Relaxed point defects in LaMo2W4N9 (Amm2)

Each is one defect in a periodic cell, named by the atoms that it adds and removes. Nearby atoms may have rearranged, and its site needn't be the most stable one. Unless it was free, the lattice is the bulk crystal's, which may come from another functional.

One interstitial He atom (HeLa3Mo6N27W12), relaxed in r2SCAN with the lattice free:
49
Lattice="0 4.3282 -7.4449 0 -0.0007 -14.8903 -9.0412 0 0" pbc="T T T"
W -5.96 2.88 -18.211
W -3.081 2.88 -18.211
La 0 4.314 -17.319
N -4.521 2.862 -16.576
N -7.158 2.876 -16.546
N -1.884 2.876 -16.546
W -5.957 1.449 -15.728
W -3.084 1.449 -15.728
La 0 0.013 -14.833
N -7.158 1.453 -14.064
N -4.521 1.466 -14.092
N -1.884 1.453 -14.064
Mo -5.915 0.001 -13.236
Mo -3.126 0.001 -13.236
W -5.957 2.882 -13.248
W -3.084 2.882 -13.248
N -4.521 0.002 -11.552
N -7.153 2.881 -11.592
N -4.521 2.864 -11.611
N -1.888 2.881 -11.592
N -7.164 0 -11.544
N -1.877 0 -11.544
W -5.961 1.449 -10.766
W -3.081 1.449 -10.766
He 0 2.887 -9.911
N -7.152 1.442 -9.099
N -1.889 1.442 -9.099
N -4.521 1.467 -9.131
Mo -5.911 0 -8.274
Mo -3.13 0 -8.274
W -5.961 2.881 -8.284
W -3.081 2.881 -8.284
N -7.161 0.002 -6.584
N -4.521 0.002 -6.589
N -1.88 0.002 -6.584
N -7.16 2.879 -6.62
N -4.521 2.863 -6.65
N -1.881 2.879 -6.62
W -5.96 1.45 -5.803
W -3.081 1.45 -5.803
La 0 0.003 -4.936
N -4.521 1.467 -4.166
N -7.16 1.451 -4.139
N -1.881 1.451 -4.139
Mo -5.915 0.001 -3.31
Mo -3.126 0.001 -3.31
N -7.157 0.007 -1.61
N -4.521 0 -1.626
N -1.884 0.007 -1.61
